Relaxed structures: NaLiPo

One point defect at a time was put into NaLiPo: Na-on-Li antisite; Na vacancy; Po vacancy. The perfect cell has 24 atoms. In each cell the atoms and the lattice relaxed.

NaLiPo (P4/nmm), relaxed in WC (SIESTA):
{"group": "P4/nmm", "origin": 2, "cell": {"a": 4.619, "c": 7.534}, "sites": [["Li", "2a", 0.25, 0.75, 0], ["Na", "2c", 0.25, 0.25, 0.3403], ["Po", "2c", 0.25, 0.25, 0.7698]]}

A neutral Na-on-Li antisite in NaLiPo (P4/nmm), 24-atom cell, relaxed in r2SCAN (our DFT code):
{"group": "I-4m2", "cell": {"a": 9.336, "c": 15.291}, "sites": [["Li", "2b", 0, 0, 0.5], ["Li", "4f", 0, 0.5, 0.0008], ["Li", "8g", 0.2496, 0.2496, 0.5], ["Na", "2a", 0, 0, 0], ["Na", "8i", 0, 0.2498, 0.8248], ["Na", "8i", 0, 0.2503, 0.3288], ["Po", "8i", 0, 0.2509, 0.6133], ["Po", "8i", 0, 0.2586, 0.119]]}

A neutral Na-on-Li antisite in NaLiPo (P4/nmm), 24-atom cell, relaxed in PBEsol (our DFT code):
{"group": "I-4m2", "cell": {"a": 9.264, "c": 15.194}, "sites": [["Li", "2a", 0, 0, 0], ["Li", "4f", 0, 0.5, 0.5002], ["Li", "8g", 0.2493, 0.2493, 0], ["Na", "2b", 0, 0, 0.5], ["Na", "8i", 0, 0.2491, 0.8294], ["Na", "8i", 0, 0.2498, 0.3261], ["Po", "8i", 0, 0.2509, 0.1134], ["Po", "8i", 0, 0.2598, 0.619]]}

A neutral Na-on-Li antisite in NaLiPo (P4/nmm), 24-atom cell, relaxed in WC (SIESTA):
{"group": "I-4m2", "cell": {"a": 9.296, "c": 15.254}, "sites": [["Li", "2b", 0, 0, 0.5], ["Li", "4f", 0, 0.5, 0.0001], ["Li", "8g", 0.2494, 0.2494, 0.5], ["Na", "2a", 0, 0, 0], ["Na", "8i", 0, 0.2492, 0.33], ["Na", "8i", 0, 0.2501, 0.8276], ["Po", "8i", 0, 0.2507, 0.6142], ["Po", "8i", 0, 0.2595, 0.1193]]}

A neutral Na vacancy in NaLiPo (P4/nmm), 24-atom cell, relaxed in r2SCAN (our DFT code):
{"group": "I4mm", "cell": {"a": 9.191, "c": 15.233}, "sites": [["Li", "8d", 0, 0.2442, 0.0036], ["Li", "8d", 0, 0.2448, 0.5005], ["Na", "2a", 0, 0, 0.6703], ["Na", "4b", 0, 0.5, 0.1727], ["Na", "8c", 0.2446, 0.2446, 0.3246], ["Po", "2a", 0, 0, 0.3835], ["Po", "2a", 0, 0, 0.883], ["Po", "4b", 0, 0.5, 0.3869], ["Po", "8c", 0.2481, 0.2481, 0.6147]]}

A neutral Na vacancy in NaLiPo (P4/nmm), 24-atom cell, relaxed in PBEsol (our DFT code):
{"group": "I4mm", "cell": {"a": 9.093, "c": 15.129}, "sites": [["Li", "8d", 0, 0.2443, 0.5008], ["Li", "8d", 0, 0.2443, 0.0028], ["Na", "2a", 0, 0, 0.669], ["Na", "4b", 0, 0.5, 0.172], ["Na", "8c", 0.2459, 0.2459, 0.3257], ["Po", "2a", 0, 0, 0.3827], ["Po", "2a", 0, 0, 0.882], ["Po", "4b", 0, 0.5, 0.3873], ["Po", "8c", 0.2492, 0.2492, 0.6148]]}

A neutral Na vacancy in NaLiPo (P4/nmm), 24-atom cell, relaxed in WC (SIESTA):
{"group": "I4mm", "cell": {"a": 9.145, "c": 15.176}, "sites": [["Li", "8d", 0, 0.2441, 0.5007], ["Li", "8d", 0, 0.2446, 0.003], ["Na", "2a", 0, 0, 0.6681], ["Na", "4b", 0, 0.5, 0.1713], ["Na", "8c", 0.246, 0.246, 0.3264], ["Po", "2a", 0, 0, 0.3815], ["Po", "2a", 0, 0, 0.8816], ["Po", "4b", 0, 0.5, 0.3869], ["Po", "8c", 0.2489, 0.2489, 0.6154]]}

A neutral Po vacancy in NaLiPo (P4/nmm), 24-atom cell, relaxed in r2SCAN (our DFT code):
{"group": "I4mm", "cell": {"a": 9.236, "c": 14.977}, "sites": [["Li", "8d", 0, 0.2437, 0.4986], ["Li", "8d", 0, 0.2485, 0.0002], ["Na", "2a", 0, 0, 0.1861], ["Na", "2a", 0, 0, 0.6693], ["Na", "4b", 0, 0.5, 0.1691], ["Na", "8c", 0.2484, 0.2484, 0.8291], ["Po", "2a", 0, 0, 0.8836], ["Po", "4b", 0, 0.5, 0.3842], ["Po", "8c", 0.2498, 0.2498, 0.1143]]}

A neutral Po vacancy in NaLiPo (P4/nmm), 24-atom cell, relaxed in PBEsol (our DFT code):
{"group": "I4mm", "cell": {"a": 9.156, "c": 14.908}, "sites": [["Li", "8d", 0, 0.2438, 0.4987], ["Li", "8d", 0, 0.2484, 0.9999], ["Na", "2a", 0, 0, 0.1858], ["Na", "2a", 0, 0, 0.6702], ["Na", "4b", 0, 0.5, 0.1688], ["Na", "8c", 0.2496, 0.2496, 0.8295], ["Po", "2a", 0, 0, 0.8837], ["Po", "4b", 0, 0.5, 0.3842], ["Po", "8c", 0.2498, 0.2498, 0.1141]]}

A neutral Po vacancy in NaLiPo (P4/nmm), 24-atom cell, relaxed in WC (SIESTA):
{"group": "I4mm", "cell": {"a": 9.215, "c": 14.837}, "sites": [["Li", "8d", 0, 0.2409, 0.4959], ["Li", "8d", 0, 0.2483, 0.0009], ["Na", "2a", 0, 0, 0.1992], ["Na", "2a", 0, 0, 0.6672], ["Na", "4b", 0, 0.5, 0.166], ["Na", "8c", 0.2453, 0.2453, 0.8306], ["Po", "2a", 0, 0, 0.8831], ["Po", "4b", 0, 0.5, 0.3831], ["Po", "8c", 0.2499, 0.2499, 0.6143]]}
